Relaxed structures: R3m MoS2(0001) on F-43m InP(110)

11 cells of MoS2(0001) on 4 of InP(110), with [41-50] along [1-10]; the film is strained by +4.2% and −2.3% in the plane and +0.0% along its normal. The learned potential PET-MAD placed the film on the substrate, for up to three pairs of terminations. DFT then relaxed up to 6 Å on each side of the interface, with the rest of the substrate held and the rest of the film rigid, and the same atoms of each slab alone.

The interface (44 In, 44 Mo, 44 P and 88 S atoms), relaxed in r2SCAN+rVV10:
220
Lattice="8.3241 0 0 0 11.772 0 0 0 60.48" pbc="T T F"
P 2.079 4.235 7.365
P 6.241 4.235 7.365
P 2.079 10.121 7.365
P 6.241 10.121 7.365
In 4.16 5.468 8.026
In 8.322 5.468 8.026
In 4.16 11.354 8.026
In 8.322 11.354 8.026
In 2.084 2.93 9.586
In 6.246 2.93 9.586
In 2.084 8.816 9.586
In 6.246 8.816 9.586
P 0.002 1.466 9.686
P 4.164 1.466 9.686
P 0.002 7.352 9.686
P 4.164 7.352 9.686
P 2.082 4.383 11.719
P 6.244 4.383 11.719
P 2.082 10.269 11.719
P 6.244 10.269 11.719
In 0.002 5.865 11.779
In 4.164 5.865 11.779
In 0.002 11.752 11.779
In 4.164 11.752 11.779
P 0 1.472 13.825
P 4.162 1.472 13.825
In 2.081 2.943 13.825
In 6.243 2.943 13.825
P 0 7.358 13.825
P 4.162 7.358 13.825
In 2.081 8.829 13.825
In 6.243 8.829 13.825
In 0 0 15.907
In 4.162 0 15.907
P 2.081 4.415 15.907
P 6.243 4.415 15.907
In 0 5.886 15.907
In 4.162 5.886 15.907
P 2.081 10.3 15.907
P 6.243 10.3 15.907
P 0 1.472 17.988
P 4.162 1.472 17.988
In 2.081 2.943 17.988
In 6.243 2.943 17.988
P 0 7.358 17.988
P 4.162 7.358 17.988
In 2.081 8.829 17.988
In 6.243 8.829 17.988
In 0 0 20.069
In 4.162 0 20.069
P 2.081 4.415 20.069
P 6.243 4.415 20.069
In 0 5.886 20.069
In 4.162 5.886 20.069
P 2.081 10.3 20.069
P 6.243 10.3 20.069
P 0 1.472 22.15
P 4.162 1.472 22.15
In 2.081 2.943 22.15
In 6.243 2.943 22.15
P 0 7.358 22.15
P 4.162 7.358 22.15
In 2.081 8.829 22.15
In 6.243 8.829 22.15
In 0.005 0.001 24.215
P 6.236 4.388 24.248
In 4.152 5.861 24.198
In 8.322 5.862 24.203
P 2.079 10.288 24.241
P 6.245 10.302 24.223
In 4.157 11.768 24.215
P 2.076 4.378 24.256
P 4.153 1.461 26.325
P 8.314 1.483 26.316
P 4.161 7.377 26.264
P 8.32 7.366 26.28
In 6.242 8.841 26.326
In 2.082 2.948 26.406
In 6.228 2.949 26.386
In 2.074 8.838 26.365
In 0.013 5.51 27.98
In 4.19 5.532 27.965
In 4.13 11.364 28.023
In 8.285 11.371 27.988
P 2.112 4.281 28.59
P 6.253 4.254 28.584
P 2.035 10.102 28.584
P 6.218 10.072 28.558
S 3.849 0.853 31.59
S 6.871 1.925 31.599
S 1.561 2.985 31.61
S 4.592 4.066 31.597
S 7.638 5.147 31.596
S 2.331 6.22 31.594
S 5.359 7.29 31.594
S 0.064 8.359 31.593
S 3.108 9.414 31.616
S 6.109 10.501 31.647
S 0.806 11.569 31.606
Mo 3.351 2.647 33.142
Mo 6.383 3.72 33.134
Mo 1.092 4.785 33.141
Mo 4.114 5.858 33.138
Mo 7.146 6.931 33.14
Mo 1.849 8.004 33.147
Mo 2.602 11.203 33.141
Mo 5.627 0.511 33.164
Mo 0.327 1.58 33.162
Mo 4.878 9.07 33.168
Mo 7.897 10.139 33.156
S 3.833 0.861 34.686
S 6.865 1.943 34.695
S 1.575 3.004 34.694
S 4.599 4.07 34.679
S 7.629 5.14 34.678
S 2.333 6.21 34.682
S 5.362 7.269 34.688
S 0.062 8.347 34.688
S 3.086 9.423 34.697
S 6.119 10.496 34.711
S 0.821 11.559 34.692
S 7.284 0.117 37.762
S 1.987 1.187 37.762
S 5.014 2.258 37.762
S 8.041 3.328 37.762
S 2.744 4.398 37.762
S 5.771 5.468 37.762
S 0.473 6.538 37.762
S 3.5 7.609 37.762
S 6.527 8.679 37.762
S 1.23 9.749 37.762
S 4.257 10.819 37.762
Mo 3.773 0.835 39.309
Mo 6.8 1.905 39.309
Mo 1.503 2.975 39.309
Mo 4.53 4.045 39.309
Mo 7.557 5.116 39.309
Mo 2.26 6.186 39.309
Mo 5.287 7.256 39.309
Mo 8.314 8.326 39.309
Mo 3.017 9.396 39.309
Mo 6.043 10.466 39.309
Mo 0.746 11.537 39.309
S 7.288 0.119 40.856
S 1.991 1.189 40.856
S 5.018 2.259 40.856
S 8.044 3.329 40.856
S 2.747 4.4 40.856
S 5.774 5.47 40.856
S 0.477 6.54 40.856
S 3.504 7.61 40.856
S 6.531 8.68 40.856
S 1.234 9.751 40.856
S 4.261 10.821 40.856
S 5.518 0.474 43.966
S 0.221 1.544 43.966
S 3.248 2.614 43.966
S 6.275 3.684 43.966
S 0.978 4.755 43.966
S 4.005 5.825 43.966
S 7.032 6.895 43.966
S 1.735 7.965 43.966
S 4.762 9.035 43.966
S 7.789 10.106 43.966
S 2.491 11.176 43.966
Mo 7.305 0.121 45.513
Mo 2.007 1.192 45.513
Mo 5.034 2.262 45.513
Mo 8.061 3.332 45.513
Mo 2.764 4.402 45.513
Mo 5.791 5.472 45.513
Mo 0.494 6.543 45.513
Mo 3.521 7.613 45.513
Mo 6.548 8.683 45.513
Mo 1.251 9.753 45.513
Mo 4.278 10.823 45.513
S 5.522 0.476 47.06
S 0.225 1.546 47.06
S 3.252 2.616 47.06
S 6.279 3.686 47.06
S 0.982 4.756 47.06
S 4.009 5.827 47.06
S 7.035 6.897 47.06
S 1.738 7.967 47.06
S 4.765 9.037 47.06
S 7.792 10.107 47.06
S 2.495 11.177 47.06
S 3.671 0.822 50.091
S 6.698 1.892 50.091
S 1.401 2.962 50.091
S 4.428 4.033 50.091
S 7.455 5.103 50.091
S 2.158 6.173 50.091
S 5.185 7.243 50.091
S 8.212 8.313 50.091
S 2.915 9.384 50.091
S 5.942 10.454 50.091
S 0.644 11.524 50.091
Mo 5.458 0.471 51.636
Mo 0.161 1.542 51.636
Mo 3.187 2.612 51.636
Mo 6.214 3.682 51.636
Mo 0.917 4.752 51.636
Mo 3.944 5.822 51.636
Mo 6.971 6.893 51.636
Mo 1.674 7.963 51.636
Mo 4.701 9.033 51.636
Mo 7.728 10.103 51.636
Mo 2.431 11.173 51.636
S 3.674 0.824 53.183
S 6.701 1.895 53.183
S 1.404 2.965 53.183
S 4.431 4.035 53.183
S 7.458 5.105 53.183
S 2.161 6.175 53.183
S 5.188 7.245 53.183
S 8.215 8.316 53.183
S 2.918 9.386 53.183
S 5.945 10.456 53.183
S 0.647 11.526 53.183

The strained slab of R3m MoS2(0001) alone (44 Mo and 88 S atoms), relaxed in r2SCAN+rVV10:
132
Lattice="8.3241 0 0 0 11.772 0 0 0 34.56" pbc="T T F"
S 3.85 0.855 6.497
S 6.877 1.925 6.497
S 1.579 2.995 6.497
S 4.606 4.065 6.497
S 7.633 5.135 6.497
S 2.336 6.206 6.497
S 5.363 7.276 6.497
S 0.066 8.346 6.497
S 3.093 9.416 6.497
S 6.12 10.486 6.497
S 0.823 11.556 6.497
Mo 5.634 0.502 8.04
Mo 0.337 1.572 8.04
Mo 3.364 2.642 8.04
Mo 6.391 3.712 8.04
Mo 1.093 4.783 8.04
Mo 4.12 5.853 8.04
Mo 7.147 6.923 8.04
Mo 1.85 7.993 8.04
Mo 4.877 9.063 8.04
Mo 7.904 10.134 8.04
Mo 2.607 11.204 8.04
S 3.85 0.854 9.582
S 6.877 1.925 9.582
S 1.58 2.995 9.582
S 4.607 4.065 9.582
S 7.633 5.135 9.582
S 2.336 6.205 9.582
S 5.363 7.275 9.582
S 0.066 8.346 9.582
S 3.093 9.416 9.582
S 6.12 10.486 9.582
S 0.823 11.556 9.582
S 7.291 0.133 12.634
S 1.994 1.203 12.634
S 5.021 2.273 12.634
S 8.048 3.343 12.634
S 2.751 4.413 12.634
S 5.778 5.483 12.634
S 0.48 6.554 12.634
S 3.507 7.624 12.634
S 6.534 8.694 12.634
S 1.237 9.764 12.634
S 4.264 10.834 12.634
Mo 3.78 0.85 14.181
Mo 6.807 1.92 14.181
Mo 1.51 2.991 14.181
Mo 4.537 4.061 14.181
Mo 7.564 5.131 14.181
Mo 2.267 6.201 14.181
Mo 5.294 7.271 14.181
Mo 8.321 8.341 14.181
Mo 3.023 9.412 14.181
Mo 6.05 10.482 14.181
Mo 0.753 11.552 14.181
S 7.295 0.134 15.728
S 1.998 1.204 15.728
S 5.025 2.275 15.728
S 8.052 3.345 15.728
S 2.754 4.415 15.728
S 5.781 5.485 15.728
S 0.484 6.555 15.728
S 3.511 7.625 15.728
S 6.538 8.696 15.728
S 1.241 9.766 15.728
S 4.268 10.836 15.728
S 5.525 0.489 18.837
S 0.228 1.559 18.837
S 3.255 2.63 18.837
S 6.282 3.7 18.837
S 0.985 4.77 18.837
S 4.012 5.84 18.837
S 7.039 6.91 18.837
S 1.742 7.981 18.837
S 4.769 9.051 18.837
S 7.796 10.121 18.837
S 2.498 11.191 18.837
Mo 7.312 0.137 20.385
Mo 2.014 1.207 20.385
Mo 5.041 2.277 20.385
Mo 8.068 3.347 20.385
Mo 2.771 4.417 20.385
Mo 5.798 5.488 20.385
Mo 0.501 6.558 20.385
Mo 3.528 7.628 20.385
Mo 6.555 8.698 20.385
Mo 1.258 9.768 20.385
Mo 4.285 10.838 20.385
S 5.529 0.491 21.932
S 0.232 1.561 21.932
S 3.259 2.631 21.932
S 6.286 3.701 21.932
S 0.989 4.772 21.932
S 4.016 5.842 21.932
S 7.043 6.912 21.932
S 1.745 7.982 21.932
S 4.772 9.052 21.932
S 7.799 10.123 21.932
S 2.502 11.193 21.932
S 3.679 0.837 24.963
S 6.705 1.908 24.963
S 1.408 2.978 24.963
S 4.435 4.048 24.963
S 7.462 5.118 24.963
S 2.165 6.188 24.963
S 5.192 7.258 24.963
S 8.219 8.329 24.963
S 2.922 9.399 24.963
S 5.949 10.469 24.963
S 0.651 11.539 24.963
Mo 5.465 0.487 26.508
Mo 0.168 1.557 26.508
Mo 3.194 2.627 26.508
Mo 6.221 3.697 26.508
Mo 0.924 4.767 26.508
Mo 3.951 5.838 26.508
Mo 6.978 6.908 26.508
Mo 1.681 7.978 26.508
Mo 4.708 9.048 26.508
Mo 7.735 10.118 26.508
Mo 2.438 11.188 26.508
S 3.681 0.84 28.055
S 6.708 1.91 28.055
S 1.411 2.98 28.055
S 4.438 4.05 28.055
S 7.465 5.12 28.055
S 2.168 6.191 28.055
S 5.195 7.261 28.055
S 8.222 8.331 28.055
S 2.925 9.401 28.055
S 5.952 10.471 28.055
S 0.654 11.542 28.055
